Relaxed structures from a DFT study of these cases:
- a Ga dangling bond (backed by three N) with added F near the interface of SiO2 on the polar faces of GaN
- a Ga dangling bond (backed by three N) near the interface of SiO2 on the polar faces of GaN

They can include metastable forms and reference structures, such as a clean host or a free molecule. Learned potentials proposed many of the starting structures, and made any amorphous part.

A periodic cell (FGa79H6N75O73Si33, charge +2, net moment 1 μB), relaxed in r2SCAN:
267
Lattice="11.4786 0 0 -0.4415 11.4701 0 0.483 -0.349 25.1699" pbc="T T T"
N 2.269 8.825 0.41
N 8.436 7.18 0.477
N 4.563 11.073 0.547
N 5.388 8.004 0.628
N 9.37 4.148 0.666
N 3.174 5.721 0.664
N 0.079 6.453 0.685
N 1.846 0.429 0.819
N 0.971 3.44 0.812
N 6.218 4.851 0.794
N 10.678 9.526 0.811
N 7.709 10.307 0.824
N 10.294 1.149 0.868
N 7.17 1.893 0.913
N 4.08 2.695 0.976
Ga 8.023 5.413 1.183
Ga 1.833 7.048 1.225
Ga 10.221 7.705 1.237
Ga 4.036 9.318 1.172
Ga 6.729 0.048 1.309
Ga 3.679 0.83 1.269
Ga 11.097 4.718 1.337
Ga 4.933 6.22 1.277
Ga 7.176 8.509 1.297
Ga 0.993 10.059 1.287
Ga 8.978 2.401 1.383
Ga 2.714 3.989 1.37
Ga 0.535 1.675 1.468
Ga 5.847 3.132 1.517
Ga 9.433 10.858 1.471
N 8.066 5.473 3.196
N 4.916 6.271 3.23
N 1.857 7.023 3.227
N 10.208 7.742 3.243
N 4.058 9.287 3.191
N 6.724 0.04 3.277
N 3.637 0.828 3.264
N 8.965 2.415 3.34
N 2.704 3.978 3.313
N 11.103 4.702 3.307
N 7.164 8.479 3.268
N 0.983 10.033 3.257
N 0.565 1.654 3.396
N 9.392 10.817 3.402
N 5.836 3.154 3.565
Ga 6.283 5.026 3.595
Ga 1.871 0.329 3.933
Ga 7.26 1.77 3.881
Ga 3.929 2.617 3.873
Ga 9.341 4.213 3.95
Ga 3.173 5.758 3.903
Ga 0.084 6.5 3.89
Ga 5.38 8.041 3.9
Ga 2.315 8.79 3.905
Ga 10.711 9.505 3.934
Ga 7.62 10.256 3.947
Ga 4.514 11.044 3.914
Ga 10.283 1.133 4.008
Ga 0.948 3.455 3.974
Ga 8.479 7.218 3.958
F 6.283 5.443 5.532
N 7.241 1.732 5.813
N 3.923 2.602 5.836
N 1.848 0.333 5.893
Ga 5.758 2.871 5.946
N 0.964 3.448 5.91
N 9.298 4.212 5.916
N 3.231 5.736 5.869
N 0.1 6.491 5.871
N 8.46 7.173 5.945
N 5.4 8.061 5.891
N 2.329 8.802 5.877
N 10.716 9.512 5.891
N 7.637 10.247 5.911
N 4.527 11.076 5.889
N 10.273 1.137 5.957
Ga 3.588 0.816 6.538
Ga 8.92 2.409 6.536
Ga 2.715 3.978 6.539
Ga 11.116 4.709 6.534
Ga 1.867 7.024 6.498
Ga 9.406 10.791 6.543
Ga 6.756 0.024 6.557
Ga 0.579 1.649 6.555
Ga 4.836 6.407 6.647
Ga 10.24 7.757 6.551
Ga 7.186 8.497 6.595
Ga 4.077 9.322 6.566
Ga 0.98 10.042 6.571
Ga 8.074 5.425 6.782
N 6.343 3.919 7.355
N 1.951 7.046 8.425
N 6.776 0.165 8.511
N 3.669 0.922 8.478
N 0.629 1.676 8.511
N 8.945 2.469 8.462
N 2.747 4.023 8.472
N 11.155 4.719 8.477
N 10.291 7.817 8.502
N 4.137 9.338 8.536
N 1.036 10.103 8.548
N 9.449 10.82 8.494
N 5.965 3.403 8.582
N 5.023 6.304 8.56
N 7.214 8.573 8.56
N 8.097 5.577 8.698
Ga 10.298 1.177 9.025
Ga 4.068 2.745 9.034
Ga 0.176 6.529 9.019
Ga 4.559 11.15 9.137
Ga 1.927 0.409 9.237
Ga 7.247 1.93 9.18
Ga 0.994 3.463 9.194
Ga 9.413 4.224 9.199
Ga 3.227 5.782 9.201
Ga 5.473 8.085 9.247
Ga 2.349 8.805 9.153
Ga 10.773 9.561 9.227
Ga 7.697 10.359 9.189
Ga 8.566 7.353 9.277
Ga 6.338 5.143 9.436
N 10.259 1.208 10.899
N 4.057 2.792 10.91
N 0.251 6.541 10.88
N 7.152 1.985 11.097
N 9.393 4.223 11.121
N 3.263 5.789 11.11
N 2.399 8.82 11.095
N 7.764 10.395 11.13
N 4.562 11.18 11.107
N 0.939 3.449 11.21
N 8.548 7.312 11.238
N 1.966 0.438 11.281
N 5.502 8.085 11.253
N 10.82 9.514 11.259
N 6.252 5.015 11.373
Ga 4.143 9.377 11.523
Ga 11.15 4.866 11.646
Ga 6.823 0.181 11.731
Ga 3.787 1.087 11.746
Ga 0.46 1.589 11.73
Ga 8.96 2.434 11.709
Ga 10.395 7.621 11.727
Ga 9.565 10.932 11.704
Ga 5.755 3.154 11.774
Ga 2.762 4.015 11.789
Ga 1.922 7.023 11.802
Ga 8.076 5.491 11.852
Ga 7.294 8.652 11.93
Ga 1.125 10.063 11.931
Ga 4.921 6.317 12.035
O 10.672 6.076 13.084
O 10.991 0.363 13.193
O 4.908 2.073 13.198
H 2.81 3.923 13.309
H 1.72 6.947 13.309
O 6.655 -0.166 13.458
O 8.942 1.988 13.455
O 8.241 5.312 13.622
O 7.418 8.946 13.716
O 1.499 9.794 13.665
O 4.807 6.42 13.837
Si 9.847 0.94 14.282
Si 9.667 5.598 14.297
Si 7.09 10.368 14.436
O 8.527 11.122 14.747
Si 4.992 2.452 14.82
O 6.091 3.664 14.86
O 3.144 8.095 14.944
O 10.215 4.254 14.968
Si 2.4 9.531 14.967
O 3.579 10.661 14.956
Si 3.924 6.698 15.17
O 3.538 2.933 15.321
O 2.824 5.494 15.338
O 9.676 6.844 15.321
O 10.604 1.686 15.491
O 5.468 1.221 15.732
O 1.022 3.481 15.72
O 6.121 10.263 15.739
Si 10.931 3.206 15.97
Si 2.524 4.027 15.959
O 7.392 5.873 16.038
Si 4.755 11.107 15.992
Si 6.803 4.344 16.164
O 1.541 9.64 16.313
Si 8.544 6.966 16.463
O 4.781 6.813 16.573
O 7.93 3.322 16.7
O 8.204 8.543 16.664
O 10.504 9.905 16.857
O 5.636 4.464 17.288
O 10.368 3.362 17.494
O 2.682 4.105 17.54
Si 0.494 9.626 17.518
Si 9.032 9.672 17.501
O 4.228 10.851 17.495
O 8.11 10.988 17.691
Si 5.281 5.945 17.875
O 9.133 6.488 17.891
Si 8.831 3.215 18.056
O 0.532 8.185 18.283
O 0.899 10.813 18.561
O 6.614 6.442 18.696
O 8.578 1.831 18.832
Si 2.765 4.877 18.939
Si 4.878 -0.152 19.034
Si 8.012 0.33 19.004
O 4.086 5.821 18.95
O 9.398 9.216 19.02
O 8.362 4.371 19.101
Si 8.143 5.979 19.073
O 6.421 0.295 19.159
O 1.471 5.819 19.181
O 3.989 1.179 19.317
Si 0.994 7.314 19.573
O 2.897 3.681 19.998
O 4.03 10.058 20.001
Si 1.188 -0.116 20.087
O 2.259 8.067 20.241
O 1.627 1.427 20.304
Si 3.108 2.119 20.311
Si 9.436 10.115 20.375
O 8.15 11.088 20.351
O 8.595 6.626 20.474
O 10.697 11.112 20.534
O 11.237 7.141 20.633
Si 2.869 9.395 20.929
O 1.698 10.5 21.076
Si 9.78 7.37 21.284
O 9.48 8.951 21.487
O 3.922 2.204 21.711
O 5.349 0.042 22.29
O 3.236 8.944 22.466
Si 4.806 1.453 22.806
O 9.68 6.737 22.814
O 5.736 8.92 23.313
O 4.906 4.441 23.503
O 11.046 4.534 23.501
O 2.297 5.011 23.51
O 1.103 7.61 23.477
O 6.012 2.198 23.625
O 9.732 2.176 23.604
O 6.962 6.513 23.625
O 1.101 1.173 23.699
O 8.34 4.385 23.655
Si 2.254 8.678 23.74
Ga 5.583 10.65 23.703
O 7.763 -0.276 23.828
O 4.261 6.885 23.752
O 8.279 8.598 23.805
O 9.895 10.604 23.803
Ga 6.583 3.966 23.94
Ga 0.726 5.864 23.87
Si 8.518 7.018 23.898
O 1.569 10.158 23.862
Ga 10.837 0.847 24.047
O 3.688 0.962 23.956
Si 9.778 3.719 24.01
Si 3.743 5.363 24.031
Si 5.726 7.532 24.014
Si 2.273 0.236 24.222
Si 8.429 10.127 24.218
H 1.444 3.034 24.958
H 11.106 9.294 24.963
H 7.595 1.538 25.054
H 4.696 2.383 25.13

A periodic cell (FGa79H6N75O73Si33, charge +2, net moment 1 μB), relaxed in r2SCAN:
267
Lattice="11.4786 0 0 -0.4415 11.4701 0 0.483 -0.349 25.1699" pbc="T T T"
N 2.266 8.849 0.403
N 8.437 7.192 0.498
N 5.395 8.008 0.649
N 4.556 11.105 0.562
N 9.353 4.181 0.701
N 6.224 4.889 0.739
N 3.196 5.747 0.7
N 0.089 6.484 0.691
N 1.841 0.462 0.814
N 0.98 3.475 0.829
N 10.684 9.558 0.813
N 7.715 10.334 0.831
N 10.285 1.184 0.892
N 7.162 1.931 0.905
N 4.074 2.75 0.93
Ga 4.037 9.327 1.141
Ga 3.673 0.906 1.241
Ga 7.989 5.433 1.249
Ga 1.847 7.068 1.231
Ga 10.227 7.732 1.23
Ga 6.738 0.086 1.276
Ga 11.097 4.748 1.334
Ga 4.968 6.213 1.345
Ga 7.179 8.533 1.295
Ga 1.003 10.091 1.284
Ga 8.959 2.43 1.403
Ga 2.725 4.016 1.412
Ga 0.535 1.711 1.469
Ga 5.833 3.204 1.496
Ga 9.439 10.884 1.474
N 1.869 7.048 3.228
N 10.228 7.776 3.233
N 4.056 9.278 3.153
N 6.716 0.068 3.288
N 3.616 0.927 3.251
N 11.115 4.725 3.303
N 8.034 5.49 3.254
N 4.964 6.255 3.3
N 7.172 8.525 3.266
N 1.001 10.074 3.259
N 0.543 1.69 3.401
N 8.903 2.423 3.401
N 5.831 3.188 3.448
N 2.734 3.99 3.353
N 9.398 10.841 3.411
Ga 4.44 11.067 3.746
Ga 7.122 1.855 3.794
Ga 1.87 0.384 3.922
Ga 9.352 4.244 3.939
Ga 3.188 5.782 3.927
Ga 0.099 6.526 3.88
Ga 8.494 7.255 3.923
Ga 5.396 8.05 3.891
Ga 2.32 8.811 3.901
Ga 10.73 9.534 3.927
Ga 7.622 10.294 3.934
Ga 10.264 1.161 3.999
Ga 4.032 2.68 3.971
Ga 0.969 3.484 3.975
Ga 6.294 5.008 3.96
N 4.253 11.055 5.741
N 5.679 0.589 5.784
N 1.815 0.394 5.891
F 7.377 2.282 5.915
N 3.987 2.746 5.936
N 0.96 3.477 5.918
N 9.397 4.298 5.902
N 6.289 5.018 5.921
N 3.218 5.791 5.884
N 0.134 6.548 5.862
N 8.512 7.258 5.897
N 5.44 8.07 5.882
N 2.353 8.84 5.875
N 10.772 9.544 5.889
N 7.726 10.264 5.919
N 10.263 1.156 5.963
Ga 11.17 4.792 6.534
Ga 1.9 7.065 6.503
Ga 10.275 7.79 6.542
Ga 3.502 0.974 6.561
Ga 0.579 1.692 6.573
Ga 9.194 2.573 6.615
Ga 5.667 3.356 6.6
Ga 2.683 4.053 6.563
Ga 8.048 5.51 6.606
Ga 4.964 6.306 6.572
Ga 7.209 8.492 6.592
Ga 4.098 9.273 6.582
Ga 1.025 10.079 6.575
Ga 9.493 10.792 6.573
Ga 7.042 -0.052 6.826
N 1.94 7.055 8.431
N 3.652 0.898 8.487
N 0.613 1.671 8.527
N 8.937 2.45 8.476
N 5.848 3.209 8.488
N 2.716 4.016 8.502
N 11.147 4.719 8.476
N 4.997 6.275 8.535
N 10.272 7.796 8.496
N 4.153 9.322 8.54
N 9.46 10.8 8.516
N 8.036 5.498 8.563
N 7.215 8.55 8.553
N 1.035 10.094 8.555
N 6.834 0.11 8.654
Ga 0.174 6.526 9.02
Ga 10.292 1.154 9.065
Ga 4.035 2.725 9.088
Ga 7.183 1.97 9.18
Ga 0.976 3.463 9.216
Ga 9.39 4.239 9.169
Ga 3.217 5.78 9.194
Ga 8.532 7.271 9.227
Ga 5.474 8.025 9.239
Ga 2.352 8.798 9.161
Ga 10.779 9.527 9.243
Ga 4.539 11.129 9.159
Ga 1.911 0.394 9.258
Ga 6.27 4.992 9.263
Ga 7.75 10.282 9.282
N 10.245 1.177 10.925
N 0.24 6.52 10.877
N 4.002 2.757 10.957
N 7.14 1.961 11.104
N 9.373 4.202 11.088
N 3.238 5.766 11.108
N 2.399 8.801 11.101
N 4.552 11.155 11.12
N 0.91 3.428 11.228
N 8.525 7.265 11.193
N 5.501 8.052 11.245
N 7.778 10.351 11.192
N 1.946 0.41 11.296
N 6.226 4.95 11.255
N 10.814 9.48 11.27
Ga 4.148 9.343 11.532
Ga 11.124 4.846 11.637
Ga 6.821 0.158 11.74
Ga 8.941 2.417 11.705
Ga 10.368 7.584 11.712
Ga 9.573 10.902 11.747
Ga 3.767 1.053 11.785
Ga 0.447 1.571 11.754
Ga 5.727 3.122 11.766
Ga 2.731 4.002 11.811
Ga 8.027 5.447 11.792
Ga 1.909 7.001 11.806
Ga 7.286 8.595 11.948
Ga 1.12 10.032 11.939
Ga 4.921 6.264 11.98
O 10.633 6.054 13.065
O 10.995 0.35 13.214
O 4.896 2.037 13.214
H 2.762 3.933 13.331
H 1.682 6.938 13.31
O 8.932 1.967 13.452
O 6.196 11.262 13.462
O 8.192 5.301 13.571
O 7.403 8.901 13.733
O 1.494 9.783 13.674
O 4.825 6.36 13.792
Si 9.835 0.926 14.289
Si 9.612 5.579 14.265
Si 7.082 10.333 14.441
O 8.521 11.095 14.732
Si 4.974 2.431 14.832
O 6.076 3.64 14.863
O 10.159 4.235 14.943
O 3.195 8.083 14.872
Si 2.415 9.499 14.957
O 3.573 10.649 14.963
Si 3.95 6.672 15.124
O 3.52 2.917 15.329
O 2.831 5.488 15.312
O 9.643 6.828 15.286
O 10.586 1.681 15.495
O 5.456 1.205 15.749
O 0.994 3.503 15.676
O 6.119 10.246 15.749
Si 10.908 3.213 15.949
Si 2.503 4.029 15.937
O 7.39 5.846 16.027
Si 4.751 11.088 16
Si 6.792 4.32 16.163
O 1.564 9.553 16.312
Si 8.533 6.951 16.449
O 4.801 6.796 16.531
O 7.917 3.298 16.701
O 8.205 8.531 16.655
O 10.522 9.872 16.848
O 5.627 4.45 17.287
O 10.36 3.377 17.477
O 2.633 4.118 17.518
Si 0.511 9.589 17.512
Si 9.046 9.653 17.491
O 4.223 10.822 17.5
O 8.14 10.982 17.678
Si 5.281 5.942 17.852
O 9.13 6.476 17.874
Si 8.828 3.21 18.052
O 0.533 8.164 18.301
O 0.924 10.793 18.535
O 6.613 6.438 18.678
O 8.592 1.824 18.827
Si 2.76 4.875 18.923
O 4.072 5.834 18.911
Si 4.893 -0.173 19.034
Si 8.03 0.32 18.989
O 9.4 9.196 19.012
O 6.439 0.272 19.135
O 8.355 4.367 19.094
Si 8.142 5.975 19.063
O 1.469 5.805 19.211
O 4.012 1.162 19.315
Si 0.998 7.302 19.595
O 2.929 3.67 19.964
O 4.051 10.041 20.007
Si 1.204 -0.125 20.057
O 1.637 1.422 20.264
Si 3.121 2.11 20.291
O 2.264 8.06 20.256
O 8.164 11.081 20.339
Si 9.446 10.104 20.362
O 8.598 6.625 20.464
O 10.713 11.096 20.501
O 11.238 7.133 20.651
Si 2.88 9.393 20.932
O 1.714 10.506 21.059
Si 9.777 7.366 21.288
O 9.482 8.95 21.485
O 3.913 2.203 21.702
O 5.357 0.056 22.283
O 3.242 8.96 22.474
Si 4.815 1.472 22.796
O 9.677 6.74 22.819
O 5.74 8.935 23.354
O 4.897 4.455 23.501
O 11.056 4.546 23.543
O 1.098 7.632 23.472
O 6.023 2.227 23.593
O 9.718 2.204 23.64
O 8.351 4.421 23.635
O 2.302 5.029 23.552
O 6.964 6.532 23.625
O 1.094 1.2 23.704
Si 2.249 8.7 23.741
Ga 5.581 10.671 23.703
O 7.763 -0.265 23.839
O 4.263 6.9 23.771
O 8.301 8.607 23.821
O 9.898 10.635 23.811
O 3.693 0.97 23.945
Ga 6.588 4.005 23.933
Ga 0.732 5.888 23.882
Si 8.521 7.018 23.912
O 1.564 10.182 23.857
Si 9.77 3.75 24.036
Si 5.728 7.537 24.038
Ga 10.832 0.88 24.065
Si 3.753 5.378 24.063
Si 2.27 0.261 24.216
Si 8.436 10.14 24.221
H 7.613 1.577 25.045
H 1.473 3.078 24.973
H 11.112 9.332 24.966
H 4.661 2.465 25.086

A periodic cell (FGa79H6N75O73Si33, charge +1), relaxed in r2SCAN:
267
Lattice="11.4786 0 0 -0.4415 11.4701 0 0.483 -0.349 25.1699" pbc="T T T"
N 8.456 7.241 0.448
N 2.296 8.85 0.413
N 0.118 6.514 0.649
N 4.582 11.107 0.592
N 9.371 4.177 0.716
N 6.192 4.875 0.678
N 3.204 5.729 0.69
N 5.405 8.006 0.671
N 1.887 0.458 0.831
N 7.149 1.91 0.84
N 1.043 3.435 0.77
N 10.707 9.554 0.811
N 7.716 10.357 0.819
N 10.338 1.151 0.852
N 4.108 2.714 0.957
Ga 7.94 5.485 1.094
Ga 11.205 4.748 1.194
Ga 1.875 7.07 1.238
Ga 10.243 7.731 1.234
Ga 4.063 9.343 1.2
Ga 3.713 0.877 1.343
Ga 8.946 2.334 1.282
Ga 7.186 8.554 1.311
Ga 1.025 10.087 1.301
Ga 6.739 0.099 1.372
Ga 2.768 3.992 1.42
Ga 4.971 6.205 1.355
Ga 0.566 1.697 1.479
Ga 5.871 3.193 1.504
Ga 9.453 10.869 1.478
N 7.992 5.549 3.068
Ga 9.369 4.222 3.224
N 11.198 4.721 3.175
N 1.883 7.042 3.233
N 10.235 7.759 3.235
N 4.08 9.315 3.208
N 6.744 0.122 3.334
N 3.671 0.891 3.326
N 8.934 2.39 3.284
N 4.976 6.253 3.303
N 7.181 8.538 3.27
N 1.01 10.068 3.269
N 0.574 1.678 3.402
N 5.869 3.202 3.423
N 2.758 3.974 3.356
N 9.412 10.84 3.404
Ga 3.204 5.769 3.937
Ga 0.105 6.501 3.879
Ga 8.487 7.243 3.92
Ga 5.402 8.05 3.914
Ga 2.336 8.812 3.919
Ga 10.734 9.529 3.941
Ga 1.904 0.373 3.959
Ga 10.283 1.167 4
Ga 7.183 1.905 3.986
Ga 4.081 2.68 3.993
Ga 0.987 3.473 3.974
Ga 6.327 5.007 3.956
Ga 7.628 10.315 3.964
Ga 4.534 11.076 3.952
F 9.182 4.76 5.045
N 1.884 0.38 5.917
N 7.174 1.918 5.93
N 4.084 2.691 5.947
N 0.991 3.46 5.918
N 6.323 5.008 5.927
N 3.219 5.758 5.89
N 0.111 6.494 5.872
N 8.48 7.26 5.915
N 5.418 8.049 5.893
N 2.339 8.825 5.886
N 10.739 9.537 5.898
N 7.63 10.327 5.923
N 4.537 11.087 5.918
N 10.281 1.156 5.955
N 9.384 4.238 6.462
Ga 1.9 7.041 6.506
Ga 6.739 0.122 6.571
Ga 3.645 0.89 6.559
Ga 0.59 1.669 6.578
Ga 8.91 2.335 6.613
Ga 5.859 3.222 6.567
Ga 2.761 3.984 6.56
Ga 4.966 6.274 6.573
Ga 10.255 7.774 6.55
Ga 7.175 8.561 6.58
Ga 4.102 9.308 6.574
Ga 1.007 10.076 6.579
Ga 9.414 10.801 6.551
Ga 11.274 4.751 6.667
Ga 7.932 5.613 6.794
N 1.92 7.045 8.435
N 6.761 0.146 8.528
N 3.641 0.899 8.51
N 0.606 1.67 8.535
N 8.922 2.446 8.522
N 5.848 3.235 8.515
N 2.717 4.003 8.503
N 4.982 6.27 8.541
N 10.253 7.79 8.508
N 7.194 8.563 8.549
N 4.125 9.314 8.546
N 9.433 10.812 8.501
N 11.171 4.716 8.58
N 1.012 10.089 8.557
N 7.998 5.536 8.703
Ga 10.281 1.163 9.06
Ga 4.051 2.723 9.079
Ga 0.164 6.543 9.059
Ga 4.542 11.129 9.138
Ga 1.908 0.392 9.244
Ga 7.149 1.948 9.173
Ga 9.372 4.227 9.198
Ga 3.206 5.772 9.19
Ga 5.454 8.027 9.223
Ga 2.336 8.795 9.153
Ga 10.745 9.541 9.227
Ga 7.67 10.349 9.186
Ga 0.998 3.441 9.255
Ga 6.224 4.982 9.317
Ga 8.509 7.319 9.277
N 10.238 1.183 10.929
N 0.227 6.535 10.914
N 3.989 2.758 10.961
N 7.123 1.959 11.111
N 9.361 4.206 11.122
N 3.225 5.768 11.11
N 2.376 8.799 11.099
N 7.74 10.369 11.132
N 4.537 11.151 11.119
N 8.514 7.282 11.235
N 5.484 8.051 11.242
N 1.93 0.406 11.297
N 0.909 3.422 11.265
N 6.204 4.952 11.306
N 10.79 9.489 11.266
Ga 4.128 9.343 11.504
Ga 6.799 0.159 11.726
Ga 8.922 2.413 11.706
Ga 11.115 4.847 11.652
Ga 10.354 7.601 11.734
Ga 9.538 10.906 11.711
Ga 3.749 1.046 11.759
Ga 0.435 1.562 11.762
Ga 5.714 3.115 11.773
Ga 2.733 4.003 11.823
Ga 8.012 5.453 11.811
Ga 1.904 7.005 11.816
Ga 7.264 8.625 11.922
Ga 1.099 10.034 11.928
Ga 4.903 6.272 11.993
O 10.635 6.049 13.093
O 10.973 0.333 13.216
O 4.879 2.037 13.223
H 2.786 3.97 13.345
H 1.708 6.932 13.325
O 6.65 -0.164 13.464
O 8.937 1.982 13.463
O 8.182 5.305 13.595
O 7.404 8.937 13.71
O 1.47 9.765 13.669
O 4.796 6.386 13.81
Si 9.83 0.926 14.289
Si 9.605 5.58 14.279
Si 7.076 10.357 14.431
Si 4.96 2.428 14.829
O 8.509 11.111 14.766
O 6.059 3.643 14.876
O 3.16 8.087 14.93
O 3.556 10.653 14.946
O 10.14 4.243 14.982
Si 2.39 9.508 14.954
Si 3.928 6.681 15.145
O 3.507 2.912 15.338
O 2.819 5.489 15.345
O 9.628 6.835 15.299
O 10.586 1.678 15.5
O 0.982 3.507 15.695
O 6.102 10.243 15.733
O 5.441 1.205 15.755
Si 2.495 4.022 15.947
Si 10.896 3.207 15.961
O 7.368 5.85 16.044
Si 4.736 11.086 15.981
Si 6.777 4.321 16.17
O 1.537 9.603 16.308
Si 8.514 6.955 16.453
O 4.787 6.797 16.553
O 7.904 3.302 16.711
O 8.179 8.533 16.662
O 10.493 9.885 16.84
O 5.618 4.447 17.303
O 10.35 3.36 17.495
O 2.637 4.09 17.532
Si 0.483 9.608 17.503
Si 9.018 9.665 17.483
O 4.211 10.811 17.483
O 8.104 10.987 17.678
Si 5.267 5.937 17.865
O 9.113 6.481 17.88
Si 8.815 3.209 18.059
O 0.518 8.176 18.284
O 0.888 10.805 18.538
O 6.596 6.435 18.697
O 8.567 1.826 18.839
Si 2.745 4.867 18.925
O 4.06 5.819 18.927
Si 4.863 -0.164 19.01
Si 7.998 0.324 18.991
O 9.384 9.213 19.004
O 6.406 0.287 19.134
O 8.349 4.369 19.103
Si 8.129 5.976 19.067
O 1.453 5.807 19.179
O 3.974 1.173 19.267
Si 0.991 7.306 19.569
O 2.888 3.67 19.982
O 4.016 10.061 19.993
Si 1.18 -0.129 20.066
O 2.265 8.051 20.226
O 1.63 1.41 20.287
Si 3.109 2.106 20.281
O 8.131 11.078 20.337
Si 9.426 10.118 20.355
O 8.592 6.631 20.462
O 10.68 11.126 20.5
O 11.237 7.132 20.631
Si 2.864 9.384 20.921
O 1.669 10.468 21.055
Si 9.778 7.376 21.271
O 9.491 8.958 21.466
O 3.944 2.181 21.663
O 5.35 0.024 22.303
O 3.255 8.94 22.447
Si 4.833 1.461 22.775
O 9.68 6.76 22.803
O 1.113 7.671 23.45
O 5.719 8.952 23.399
O 6.052 2.222 23.539
O 4.888 4.45 23.452
O 2.308 5.052 23.524
O 9.783 2.2 23.642
O 8.355 4.387 23.642
O 11.064 4.575 23.561
O 6.98 6.56 23.625
O 1.15 1.189 23.687
Si 2.292 8.705 23.745
O 7.775 -0.233 23.791
Ga 0.75 5.931 23.85
O 4.276 6.897 23.781
O 8.287 8.66 23.769
O 9.908 10.634 23.782
Ga 5.591 10.691 23.754
O 3.721 1.014 23.944
Ga 6.57 3.988 23.912
Si 8.527 7.088 23.887
O 1.635 10.196 23.86
Ga 10.895 0.857 24.039
Si 9.787 3.747 24.027
Si 3.761 5.373 24.053
Si 5.733 7.547 24.065
Si 2.328 0.27 24.237
Si 8.436 10.18 24.212
H 1.576 2.99 24.92
H 7.548 1.514 24.986
H 11.137 9.321 24.963
H 4.664 2.384 25.111
